Relaxed structures: R-3m TlErS2(0001) on P63/mmc MoTe2(0001)

6 cells of TlErS2(0001) on 8 of MoTe2(0001), with [1-100] along [11-20]; the film is strained by +3.8% and +3.8% in the plane and −2.8% along its normal. The learned potential PET-MAD placed the film on the substrate, for up to three pairs of terminations. DFT then relaxed up to 6 Å on each side of the interface, with the rest of the substrate held and the rest of the film rigid, and the same atoms of each slab alone.

The interface (18 Er, 32 Mo, 36 S, 64 Te and 18 Tl atoms), relaxed in r2SCAN+rVV10:
168
Lattice="7.0916 0 0 0 12.2831 0 0 0 64" pbc="T T F"
Te 1.768 1.024 7.266
Te 5.314 1.024 7.266
Te 3.541 4.094 7.266
Te 7.087 4.094 7.266
Te 1.768 7.165 7.266
Te 5.314 7.165 7.266
Te 3.541 10.236 7.266
Te 7.087 10.236 7.266
Mo 3.539 2.048 9.056
Mo 7.085 2.048 9.056
Mo 1.766 5.119 9.056
Mo 5.312 5.119 9.056
Mo 3.539 8.19 9.056
Mo 7.085 8.19 9.056
Mo 1.766 11.26 9.056
Mo 5.312 11.26 9.056
Te 1.767 1.024 10.85
Te 5.313 1.024 10.85
Te 3.54 4.094 10.85
Te 7.086 4.094 10.85
Te 1.767 7.165 10.85
Te 5.313 7.165 10.85
Te 3.54 10.236 10.85
Te 7.086 10.236 10.85
Te 0 2.047 14.328
Te 3.546 2.047 14.328
Te 1.773 5.118 14.328
Te 5.319 5.118 14.328
Te 0 8.189 14.328
Te 3.546 8.189 14.328
Te 1.773 11.259 14.328
Te 5.319 11.259 14.328
Mo 1.773 1.024 16.123
Mo 5.319 1.024 16.123
Mo 0 4.094 16.123
Mo 3.546 4.094 16.123
Mo 1.773 7.165 16.123
Mo 5.319 7.165 16.123
Mo 0 10.236 16.123
Mo 3.546 10.236 16.123
Te 0 2.047 17.918
Te 3.546 2.047 17.918
Te 1.773 5.118 17.918
Te 5.319 5.118 17.918
Te 0 8.189 17.918
Te 3.546 8.189 17.918
Te 1.773 11.259 17.918
Te 5.319 11.259 17.918
Te 1.773 1.024 21.447
Te 5.319 1.024 21.447
Te 0 4.094 21.447
Te 3.546 4.094 21.447
Te 1.773 7.165 21.447
Te 5.319 7.165 21.447
Te 0 10.236 21.447
Te 3.546 10.236 21.447
Mo 0 2.047 23.243
Mo 3.546 2.047 23.243
Mo 1.773 5.118 23.243
Mo 5.319 5.118 23.243
Mo 0 8.189 23.243
Mo 3.546 8.189 23.243
Mo 1.773 11.259 23.243
Mo 5.319 11.259 23.243
Te 1.773 1.024 25.038
Te 5.319 1.024 25.038
Te 0 4.094 25.038
Te 3.546 4.094 25.038
Te 1.773 7.165 25.038
Te 5.319 7.165 25.038
Te 0 10.236 25.038
Te 3.546 10.236 25.038
Te 1.783 5.093 28.55
Te 0.022 8.18 28.535
Te 3.558 8.177 28.527
Te 1.783 11.268 28.533
Te 5.325 11.259 28.547
Te 0.012 2.041 28.567
Te 3.559 2.041 28.561
Te 5.329 5.106 28.562
Mo 1.798 7.144 30.327
Mo 5.33 7.176 30.329
Mo 0.024 10.233 30.323
Mo 3.537 10.219 30.323
Mo 1.791 1.012 30.354
Mo 5.327 1.019 30.357
Mo 0.015 4.09 30.36
Mo 3.548 4.083 30.357
Te 5.323 5.139 32.124
Te 0.035 8.186 32.102
Te 3.554 8.183 32.129
Te 1.782 11.245 32.141
Te 5.319 11.224 32.1
Te 0.016 2.034 32.151
Te 3.559 2.038 32.161
Te 1.784 5.117 32.156
Tl 5.882 3.895 35.584
Tl 5.787 8.016 35.574
Tl 5.886 12.195 35.597
S 0.016 1.901 37.419
S 7.083 5.983 37.374
S 7.08 10.085 37.365
S 3.644 3.937 37.45
S 3.623 8.035 37.459
S 3.643 12.137 37.45
Er 1.262 3.948 38.799
Er 1.242 8.037 38.782
Er 1.26 12.125 38.795
Er 4.764 1.896 38.872
Er 4.761 5.986 38.858
Er 4.761 10.086 38.853
S 2.382 1.893 40.236
S 2.375 5.995 40.228
S 5.998 8.037 40.25
S 2.375 10.079 40.224
S 6.003 3.947 40.263
S 6.003 12.124 40.258
Tl 0.051 1.891 42.448
Tl 3.597 3.938 42.448
Tl 0.051 5.986 42.448
Tl 3.597 8.033 42.448
Tl 0.051 10.08 42.448
Tl 3.597 12.127 42.448
S 4.778 1.89 44.666
S 1.232 3.937 44.666
S 4.778 5.984 44.666
S 1.232 8.031 44.666
S 4.778 10.079 44.666
S 1.232 12.126 44.666
Er 2.414 1.89 46.079
Er 5.96 3.937 46.079
Er 2.414 5.985 46.079
Er 5.96 8.032 46.079
Er 2.414 10.079 46.079
Er 5.96 12.126 46.079
S 0.05 1.89 47.491
S 3.596 3.937 47.491
S 0.05 5.984 47.491
S 3.596 8.031 47.491
S 0.05 10.079 47.491
S 3.596 12.126 47.491
Tl 4.779 1.891 49.708
Tl 1.233 3.938 49.708
Tl 4.779 5.986 49.708
Tl 1.233 8.033 49.708
Tl 4.779 10.08 49.708
Tl 1.233 12.127 49.708
S 2.461 1.891 51.93
S 5.912 3.939 51.897
S 2.461 5.986 51.93
S 5.912 8.033 51.897
S 2.461 10.08 51.93
S 5.912 12.127 51.897
Er 0.071 1.89 53.315
Er 0.071 5.984 53.315
Er 0.071 10.078 53.315
Er 3.577 3.935 53.421
Er 3.577 8.029 53.421
Er 3.577 12.123 53.421
S 1.182 3.939 54.775
S 1.182 8.034 54.775
S 1.182 12.128 54.775
S 4.846 1.889 54.855
S 4.846 5.983 54.855
S 4.846 10.078 54.855
Tl 6.096 3.939 56.708
Tl 6.096 8.034 56.708
Tl 6.096 12.128 56.708

The strained slab of R-3m TlErS2(0001) alone (18 Er, 36 S and 18 Tl atoms), relaxed in r2SCAN+rVV10:
72
Lattice="7.0916 0 0 0 12.2831 0 0 0 34.56" pbc="T T F"
Tl 5.84 3.933 6.749
Tl 5.84 8.028 6.749
Tl 5.84 12.122 6.749
S 7.083 1.886 8.561
S 3.647 3.933 8.639
S 7.083 5.98 8.561
S 3.647 8.027 8.639
S 7.083 10.075 8.561
S 3.647 12.122 8.639
Er 4.766 1.886 10.05
Er 1.255 3.933 9.972
Er 4.766 5.98 10.05
Er 1.255 8.027 9.972
Er 4.766 10.074 10.05
Er 1.255 12.122 9.972
S 2.375 1.886 11.408
S 6.007 3.933 11.444
S 2.375 5.98 11.408
S 6.007 8.027 11.444
S 2.375 10.074 11.408
S 6.007 12.121 11.444
Tl 0.056 1.885 13.645
Tl 3.602 3.932 13.645
Tl 0.056 5.979 13.645
Tl 3.602 8.027 13.645
Tl 0.056 10.074 13.645
Tl 3.602 12.121 13.645
S 4.782 1.884 15.863
S 1.236 3.931 15.863
S 4.782 5.978 15.863
S 1.236 8.025 15.863
S 4.782 10.072 15.863
S 1.236 12.12 15.863
Er 2.419 1.884 17.276
Er 5.965 3.931 17.276
Er 2.419 5.978 17.276
Er 5.965 8.026 17.276
Er 2.419 10.073 17.276
Er 5.965 12.12 17.276
S 0.055 1.884 18.688
S 3.601 3.931 18.688
S 0.055 5.978 18.688
S 3.601 8.025 18.688
S 0.055 10.072 18.688
S 3.601 12.12 18.688
Tl 4.784 1.885 20.905
Tl 1.238 3.932 20.905
Tl 4.784 5.979 20.905
Tl 1.238 8.027 20.905
Tl 4.784 10.074 20.905
Tl 1.238 12.121 20.905
S 2.466 1.885 23.127
S 5.917 3.933 23.094
S 2.466 5.98 23.127
S 5.917 8.027 23.094
S 2.466 10.074 23.127
S 5.917 12.121 23.094
Er 0.075 1.883 24.512
Er 0.075 5.978 24.512
Er 0.075 10.072 24.512
Er 3.581 3.928 24.617
Er 3.581 8.023 24.617
Er 3.581 12.117 24.617
S 1.187 3.933 25.972
S 1.187 8.027 25.972
S 1.187 12.122 25.972
S 4.851 1.883 26.052
S 4.851 5.977 26.052
S 4.851 10.071 26.052
Tl 6.101 3.933 27.905
Tl 6.101 8.028 27.905
Tl 6.101 12.122 27.905
